Relaxed structures from a DFT study of Cu (Fm-3m); in compression along [111]

They can include metastable forms, forms that only their symmetry keeps from distorting, and reference structures, such as a clean host or a free molecule. Many lattices were held, and may come from another functional.

The crystal (Cu), relaxed in r2SCAN with its compressive strain held at 0.8% and its other strains free:
{"group": "R-3m", "cell": {"a": 2.532, "c": 6.14}, "sites": [["Cu", "3a", 0, 0, 0]]}

The crystal (Cu), relaxed in r2SCAN with its compressive strain held at 2% and its other strains free:
{"group": "R-3m", "cell": {"a": 2.541, "c": 6.065}, "sites": [["Cu", "3a", 0, 0, 0]]}

The crystal (Cu), relaxed in r2SCAN with its compressive strain held at 4% and its other strains free:
{"group": "R-3m", "cell": {"a": 2.558, "c": 5.942}, "sites": [["Cu", "3a", 0, 0, 0]]}

The crystal (Cu), relaxed in r2SCAN with its compressive strain held at 6% and its other strains free:
{"group": "R-3m", "cell": {"a": 2.578, "c": 5.818}, "sites": [["Cu", "3a", 0, 0, 0]]}

The crystal (Cu), relaxed in r2SCAN with its compressive strain held at 8% and its other strains free:
{"group": "R-3m", "cell": {"a": 2.603, "c": 5.694}, "sites": [["Cu", "3a", 0, 0, 0]]}

The crystal (Cu), relaxed in r2SCAN with its compressive strain held at 10% and its other strains free:
{"group": "R-3m", "cell": {"a": 2.632, "c": 5.57}, "sites": [["Cu", "3a", 0, 0, 0]]}

The crystal (Cu), relaxed in r2SCAN with its compressive strain held at 12% and its other strains free:
{"group": "R-3m", "cell": {"a": 2.666, "c": 5.446}, "sites": [["Cu", "3a", 0, 0, 0]]}

The crystal (Cu), relaxed in r2SCAN with its compressive strain held at 14% and its other strains free:
{"group": "R-3m", "cell": {"a": 2.705, "c": 5.323}, "sites": [["Cu", "3a", 0, 0, 0]]}

The crystal (Cu), relaxed in r2SCAN with its compressive strain held at 18% and its other strains free:
{"group": "R-3m", "cell": {"a": 2.805, "c": 5.075}, "sites": [["Cu", "3a", 0, 0, 0]]}

The crystal (Cu), relaxed in r2SCAN with its compressive strain held at 16% and its other strains free:
{"group": "R-3m", "cell": {"a": 2.752, "c": 5.199}, "sites": [["Cu", "3a", 0, 0, 0]]}

The crystal (Cu), relaxed in r2SCAN with its compressive strain held at 20% and its other strains free:
{"group": "R-3m", "cell": {"a": 2.865, "c": 4.951}, "sites": [["Cu", "3a", 0, 0, 0]]}

The crystal (Cu), relaxed in PBEsol with its compressive strain held at 0.8% and its other strains free:
{"group": "R-3m", "cell": {"a": 2.525, "c": 6.122}, "sites": [["Cu", "3a", 0, 0, 0]]}

The crystal (Cu), relaxed in PBEsol with its compressive strain held at 2% and its other strains free:
{"group": "R-3m", "cell": {"a": 2.534, "c": 6.048}, "sites": [["Cu", "3a", 0, 0, 0]]}

The crystal (Cu), relaxed in PBEsol with its compressive strain held at 4% and its other strains free:
{"group": "R-3m", "cell": {"a": 2.551, "c": 5.925}, "sites": [["Cu", "3a", 0, 0, 0]]}

The crystal (Cu), relaxed in PBEsol with its compressive strain held at 6% and its other strains free:
{"group": "R-3m", "cell": {"a": 2.571, "c": 5.801}, "sites": [["Cu", "3a", 0, 0, 0]]}

The crystal (Cu), relaxed in PBEsol with its compressive strain held at 8% and its other strains free:
{"group": "R-3m", "cell": {"a": 2.595, "c": 5.678}, "sites": [["Cu", "3a", 0, 0, 0]]}

The crystal (Cu), relaxed in PBEsol with its compressive strain held at 10% and its other strains free:
{"group": "R-3m", "cell": {"a": 2.624, "c": 5.554}, "sites": [["Cu", "3a", 0, 0, 0]]}

The crystal (Cu), relaxed in PBEsol with its compressive strain held at 12% and its other strains free:
{"group": "R-3m", "cell": {"a": 2.657, "c": 5.431}, "sites": [["Cu", "3a", 0, 0, 0]]}

The crystal (Cu), relaxed in PBEsol with its compressive strain held at 14% and its other strains free:
{"group": "R-3m", "cell": {"a": 2.695, "c": 5.308}, "sites": [["Cu", "3a", 0, 0, 0]]}

The crystal (Cu), relaxed in PBEsol with its compressive strain held at 18% and its other strains free:
{"group": "R-3m", "cell": {"a": 2.793, "c": 5.061}, "sites": [["Cu", "3a", 0, 0, 0]]}

The crystal (Cu), relaxed in PBEsol with its compressive strain held at 20% and its other strains free:
{"group": "R-3m", "cell": {"a": 2.853, "c": 4.937}, "sites": [["Cu", "3a", 0, 0, 0]]}

The crystal (Cu), relaxed in PBEsol with its compressive strain held at 16% and its other strains free:
{"group": "R-3m", "cell": {"a": 2.742, "c": 5.184}, "sites": [["Cu", "3a", 0, 0, 0]]}

The crystal (Cu), relaxed in RPBE with its compressive strain held at 0.8% and its other strains free:
{"group": "R-3m", "cell": {"a": 2.603, "c": 6.311}, "sites": [["Cu", "3a", 0, 0, 0]]}

The crystal (Cu), relaxed in RPBE with its compressive strain held at 2% and its other strains free:
{"group": "R-3m", "cell": {"a": 2.612, "c": 6.234}, "sites": [["Cu", "3a", 0, 0, 0]]}

The crystal (Cu), relaxed in RPBE with its compressive strain held at 4% and its other strains free:
{"group": "R-3m", "cell": {"a": 2.629, "c": 6.107}, "sites": [["Cu", "3a", 0, 0, 0]]}

The crystal (Cu), relaxed in RPBE with its compressive strain held at 6% and its other strains free:
{"group": "R-3m", "cell": {"a": 2.65, "c": 5.98}, "sites": [["Cu", "3a", 0, 0, 0]]}

The crystal (Cu), relaxed in RPBE with its compressive strain held at 8% and its other strains free:
{"group": "R-3m", "cell": {"a": 2.674, "c": 5.853}, "sites": [["Cu", "3a", 0, 0, 0]]}

The crystal (Cu), relaxed in RPBE with its compressive strain held at 10% and its other strains free:
{"group": "R-3m", "cell": {"a": 2.704, "c": 5.726}, "sites": [["Cu", "3a", 0, 0, 0]]}

The crystal (Cu), relaxed in RPBE with its compressive strain held at 12% and its other strains free:
{"group": "R-3m", "cell": {"a": 2.737, "c": 5.598}, "sites": [["Cu", "3a", 0, 0, 0]]}

The crystal (Cu), relaxed in RPBE with its compressive strain held at 14% and its other strains free:
{"group": "R-3m", "cell": {"a": 2.776, "c": 5.471}, "sites": [["Cu", "3a", 0, 0, 0]]}

The crystal (Cu), relaxed in RPBE with its compressive strain held at 18% and its other strains free:
{"group": "R-3m", "cell": {"a": 2.881, "c": 5.217}, "sites": [["Cu", "3a", 0, 0, 0]]}

The crystal (Cu), relaxed in RPBE with its compressive strain held at 16% and its other strains free:
{"group": "R-3m", "cell": {"a": 2.825, "c": 5.344}, "sites": [["Cu", "3a", 0, 0, 0]]}

The crystal (Cu), relaxed in RPBE with its compressive strain held at 20% and its other strains free:
{"group": "R-3m", "cell": {"a": 2.942, "c": 5.089}, "sites": [["Cu", "3a", 0, 0, 0]]}
